Relaxed structures from a DFT study of Nb on Si's site in Si (Fd-3m)

They can include metastable forms and reference structures, such as a clean host or a free molecule. Learned potentials proposed many of the starting structures, and made any amorphous part.

A periodic cell (NbSi215, net moment 1 μB), relaxed in HSE06:
216
Lattice="16.3327 0 0 0 0 16.3327 0 -16.3327 0" pbc="T T T"
Si 6.125 -15.652 0.681
Si 11.567 -15.648 0.675
Si 3.426 -12.901 0.681
Si 8.845 -12.929 0.681
Si 14.289 -12.916 0.682
Si 0.682 -10.204 0.682
Si 6.133 -10.202 0.683
Si 11.565 -10.204 0.682
Si 3.407 -7.49 0.682
Si 8.839 -7.492 0.683
Si 14.29 -7.489 0.682
Si 0.683 -4.777 0.682
Si 6.127 -4.765 0.681
Si 11.546 -4.792 0.681
Si 3.405 -2.045 0.675
Si 8.847 -2.042 0.681
Si 0.764 -15.546 0.764
Si 14.208 -2.147 0.764
Si 4.763 -14.29 2.04
Si 10.208 -14.291 2.041
Si 2.044 -11.562 2.044
Si 7.486 -11.57 2.043
Si 12.928 -11.562 2.044
Si 4.767 -8.847 2.044
Si 10.205 -8.847 2.044
Si 15.652 -8.847 2.044
Si 2.045 -6.131 2.044
Si 7.487 -6.123 2.043
Si 12.928 -6.132 2.044
Si 4.764 -3.403 2.041
Si 10.209 -3.403 2.04
Si 7.486 -0.68 2.042
Si 15.649 -14.249 2.073
Si 15.656 -3.444 2.073
Si 2.057 -0.693 2.056
Si 12.915 -0.668 2.057
Si 3.412 -15.655 3.412
Si 8.846 -15.651 3.403
Si 14.297 -15.648 3.404
Si 0.681 -12.901 3.426
Si 6.124 -12.931 3.403
Si 11.57 -12.93 3.402
Si 3.406 -10.205 3.406
Si 8.846 -10.21 3.404
Si 14.29 -10.204 3.407
Si 0.682 -7.49 3.407
Si 6.126 -7.484 3.404
Si 11.566 -7.488 3.406
Si 3.402 -4.763 3.402
Si 8.848 -4.762 3.403
Si 14.291 -4.792 3.426
Si 0.675 -2.045 3.404
Si 6.126 -2.042 3.403
Si 11.56 -2.039 3.412
Si 2.04 -14.29 4.763
Si 7.486 -14.291 4.764
Si 12.931 -14.291 4.764
Si 4.765 -11.57 4.764
Si 10.208 -11.57 4.764
Si 15.65 -11.553 4.78
Si 2.044 -8.847 4.767
Si 7.486 -8.847 4.764
Si 12.928 -8.847 4.767
Si 4.764 -6.123 4.764
Si 10.207 -6.124 4.764
Si 15.655 -6.141 4.779
Si 2.041 -3.402 4.764
Si 7.486 -3.403 4.764
Si 12.932 -3.403 4.763
Si 4.771 -0.681 4.771
Si 10.201 -0.679 4.771
Si 15.652 -0.68 4.765
Si 0.681 -15.652 6.125
Si 6.128 -15.651 6.128
Si 11.569 -15.651 6.125
Si 3.404 -12.931 6.124
Si 8.847 -12.93 6.125
Si 14.291 -12.929 6.126
Si 0.683 -10.202 6.132
Si 6.125 -10.208 6.125
Si 11.568 -10.21 6.126
Si 3.405 -7.484 6.126
Si 8.847 -7.486 6.125
Si 14.289 -7.492 6.132
Si 0.681 -4.765 6.126
Si 6.125 -4.764 6.125
Si 11.568 -4.762 6.124
Si 3.404 -2.042 6.125
Si 8.844 -2.042 6.128
Si 14.291 -2.042 6.125
Si 4.765 -14.291 7.486
Si 10.208 -14.291 7.485
Si 15.652 -14.291 7.486
Si 2.044 -11.57 7.485
Si 7.486 -11.569 7.486
Si 12.928 -11.57 7.486
Si 4.764 -8.847 7.486
Si 10.208 -8.847 7.486
Si 15.652 -8.847 7.486
Si 2.044 -6.123 7.486
Si 7.486 -6.125 7.486
Si 12.928 -6.123 7.485
Si 4.765 -3.403 7.486
Si 10.208 -3.403 7.486
Si 15.652 -3.403 7.486
Si 2.043 -0.68 7.486
Si 7.486 -0.68 7.486
Si 12.93 -0.68 7.486
Si 3.404 -15.651 8.846
Si 8.844 -15.651 8.843
Si 14.291 -15.652 8.846
Si 0.681 -12.929 8.845
Si 6.125 -12.93 8.847
Si 11.568 -12.931 8.848
Si 3.405 -10.21 8.846
Si 8.847 -10.208 8.846
Si 14.289 -10.202 8.839
Si 0.683 -7.492 8.839
Si 6.125 -7.486 8.846
Si 11.568 -7.484 8.846
Si 3.404 -4.762 8.848
Si 8.847 -4.764 8.847
Si 14.291 -4.765 8.845
Si 0.681 -2.042 8.846
Si 6.128 -2.042 8.843
Si 11.569 -2.042 8.846
Si 2.041 -14.291 10.207
Si 7.486 -14.291 10.207
Si 12.932 -14.29 10.208
Si 4.764 -11.57 10.208
Si 10.207 -11.57 10.207
Si 15.655 -11.553 10.192
Si 2.044 -8.847 10.204
Si 7.486 -8.847 10.207
Si 12.928 -8.847 10.204
Si 4.765 -6.124 10.207
Si 10.208 -6.123 10.208
Si 15.65 -6.141 10.192
Si 2.04 -3.403 10.208
Si 7.486 -3.403 10.207
Si 12.931 -3.403 10.207
Si 4.771 -0.679 10.201
Si 10.201 -0.681 10.201
Si 15.652 -0.68 10.207
Si 14.291 -12.901 11.546
Si 0.681 -4.792 11.546
Si 6.126 -15.651 11.568
Si 11.56 -15.654 11.56
Si 0.675 -15.648 11.567
Si 3.402 -12.93 11.569
Si 8.848 -12.931 11.568
Si 0.682 -10.204 11.565
Si 6.126 -10.21 11.567
Si 11.566 -10.205 11.566
Si 3.406 -7.488 11.566
Si 8.846 -7.484 11.567
Si 14.29 -7.49 11.565
Si 6.124 -4.762 11.568
Si 11.57 -4.763 11.569
Si 3.412 -2.039 11.56
Si 8.846 -2.042 11.568
Si 14.297 -2.045 11.567
Si 4.764 -14.291 12.93
Si 10.209 -14.29 12.931
Si 15.656 -14.249 12.898
Si 2.045 -11.562 12.927
Si 7.487 -11.57 12.928
Si 12.928 -11.562 12.927
Si 4.767 -8.847 12.927
Si 10.205 -8.847 12.927
Si 15.652 -8.847 12.927
Si 2.044 -6.132 12.927
Si 7.486 -6.123 12.928
Si 12.928 -6.131 12.927
Si 4.763 -3.403 12.931
Si 10.208 -3.402 12.93
Si 15.649 -3.444 12.898
Si 2.057 -0.668 12.915
Si 7.486 -0.68 12.929
Si 12.915 -0.693 12.915
Si 14.208 -15.546 14.207
Si 0.764 -2.148 14.207
Si 8.847 -15.652 14.29
Si 3.405 -15.648 14.297
Si 0.683 -12.916 14.289
Si 6.127 -12.929 14.29
Si 11.546 -12.902 14.291
Si 3.407 -10.204 14.289
Si 8.839 -10.202 14.288
Si 14.29 -10.204 14.29
Si 0.682 -7.489 14.29
Si 6.133 -7.492 14.288
Si 11.565 -7.49 14.289
Si 3.426 -4.792 14.29
Si 8.845 -4.765 14.29
Si 14.29 -4.777 14.289
Si 6.125 -2.042 14.29
Si 11.567 -2.045 14.297
Si 2.073 -14.249 15.648
Si 4.78 -11.553 15.65
Si 10.192 -6.141 15.65
Si 12.899 -3.444 15.649
Si 7.486 -14.291 15.652
Si 12.899 -14.249 15.655
Si 10.192 -11.553 15.654
Si 15.652 -11.561 15.652
Si 2.045 -8.847 15.652
Si 7.486 -8.847 15.652
Si 12.928 -8.847 15.652
Si 4.78 -6.141 15.654
Si 15.652 -6.132 15.652
Si 2.073 -3.445 15.655
Si 7.486 -3.403 15.652
Si 4.765 -0.68 15.652
Si 10.207 -0.68 15.652
Nb 15.652 -0.681 15.652
